Relaxed structures: Pd(111) on BaWO4(001) (scheelite structure)

The metal film is strained to fit the substrate, and the learned potential PET-MAD placed it. DFT then relaxed the substrate's upper half and the film's two nearest planes, with the rest of the film rigid.

The substrate's slab alone (12 Ba, 48 O and 12 W atoms), relaxed in r2SCAN+rVV10:
72
Lattice="5.6148 5.6148 0 -11.2295 5.6148 0 0 0 31.4398" pbc="T T F"
O -0.798 1.609 5.5
O -4.819 4.017 5.501
O 0.796 4.017 5.501
O -6.413 7.224 5.5
O -0.798 7.224 5.5
O -4.819 9.631 5.501
Ba -8.418 5.615 6.404
Ba -2.804 5.615 6.404
Ba 2.811 5.615 6.404
W -5.612 2.81 6.517
W 0.002 2.81 6.517
W -5.612 8.425 6.517
O 1.304 1.982 7.453
O -6.909 3.636 7.463
O -1.294 3.636 7.463
O -4.311 7.596 7.453
O 1.304 7.596 7.453
O -6.909 9.251 7.463
O -1.289 0.741 8.534
O -4.32 4.875 8.536
O 1.295 4.875 8.536
O -6.903 6.356 8.534
O -1.289 6.356 8.534
O -4.32 10.49 8.536
Ba -2.807 2.807 9.549
Ba 2.808 2.807 9.549
W -11.228 5.614 9.524
W -5.613 5.614 9.524
W 0.001 5.614 9.524
Ba -2.807 8.421 9.549
O 0.719 1.291 10.527
O -6.333 4.324 10.527
O -0.719 4.324 10.527
O -4.896 6.906 10.527
O 0.719 6.906 10.527
O -6.333 9.938 10.527
O -2.091 1.269 11.713
O -3.524 4.349 11.711
O 2.091 4.349 11.711
O -7.705 6.884 11.713
O -2.091 6.884 11.713
O -3.524 9.963 11.711
Ba -5.614 2.808 12.667
Ba 0.001 2.808 12.667
W -8.421 5.615 12.736
W -2.806 5.615 12.736
W 2.808 5.615 12.736
Ba -5.614 8.423 12.667
O -7.122 4.859 13.71
O -1.507 4.859 13.71
O 4.108 4.859 13.71
O -9.717 6.375 13.712
O -4.102 6.375 13.712
O 1.513 6.375 13.712
O -4.097 3.65 14.749
O 1.518 3.65 14.749
O -4.097 9.265 14.749
O -1.509 1.972 14.759
O -7.124 7.587 14.759
O -1.509 7.587 14.759
W -2.805 2.813 15.693
W 2.809 2.813 15.693
W -2.806 8.428 15.693
Ba 0.003 0.002 15.827
Ba -5.612 5.617 15.827
Ba 0.003 5.617 15.827
O -7.621 4.01 16.714
O -2.006 4.01 16.714
O 3.609 4.01 16.714
O -9.227 7.237 16.715
O -3.612 7.237 16.715
O 2.002 7.237 16.715

The strained film alone (60 Pd atoms), relaxed in r2SCAN+rVV10:
60
Lattice="5.6148 5.6148 0 -11.2295 5.6148 0 0 0 31.4398" pbc="T T F"
Pd -0.385 2.518 18.872
Pd -3.005 3.267 18.872
Pd -5.626 4.015 18.872
Pd 1.486 4.39 18.872
Pd -8.246 4.764 18.872
Pd -1.134 5.138 18.872
Pd -10.866 5.513 18.872
Pd -3.754 5.887 18.872
Pd 3.358 6.261 18.872
Pd -6.374 6.635 18.872
Pd 0.738 7.01 18.872
Pd -8.994 7.384 18.872
Pd -1.882 7.758 18.872
Pd -4.503 8.507 18.872
Pd -7.123 9.256 18.872
Pd 0.707 1.426 21.185
Pd -1.913 2.175 21.185
Pd -4.533 2.924 21.185
Pd 2.579 3.298 21.185
Pd -7.153 3.672 21.185
Pd -0.041 4.047 21.185
Pd -2.661 4.795 21.185
Pd 4.451 5.17 21.185
Pd -5.282 5.544 21.185
Pd 1.83 5.918 21.185
Pd -7.902 6.293 21.185
Pd -0.79 6.667 21.185
Pd -3.41 7.415 21.185
Pd -6.03 8.164 21.185
Pd -4.159 10.036 21.185
Pd -0.817 1.082 23.474
Pd -3.438 1.831 23.474
Pd 1.054 2.953 23.474
Pd -1.566 3.702 23.474
Pd -4.186 4.451 23.474
Pd 2.926 4.825 23.474
Pd -6.806 5.199 23.474
Pd 0.306 5.574 23.474
Pd -9.427 5.948 23.474
Pd -2.315 6.322 23.474
Pd -4.935 7.071 23.474
Pd -7.555 7.82 23.474
Pd -0.443 8.194 23.474
Pd -3.063 8.943 23.474
Pd -5.683 9.691 23.474
Pd -0.443 2.579 25.72
Pd -3.063 3.328 25.72
Pd -5.684 4.076 25.72
Pd 1.428 4.451 25.72
Pd -8.304 4.825 25.72
Pd -1.192 5.199 25.72
Pd -10.924 5.574 25.72
Pd -3.812 5.948 25.72
Pd 3.3 6.322 25.72
Pd -6.432 6.697 25.72
Pd 0.68 7.071 25.72
Pd -9.052 7.445 25.72
Pd -1.94 7.82 25.72
Pd -4.561 8.568 25.72
Pd -7.181 9.317 25.72
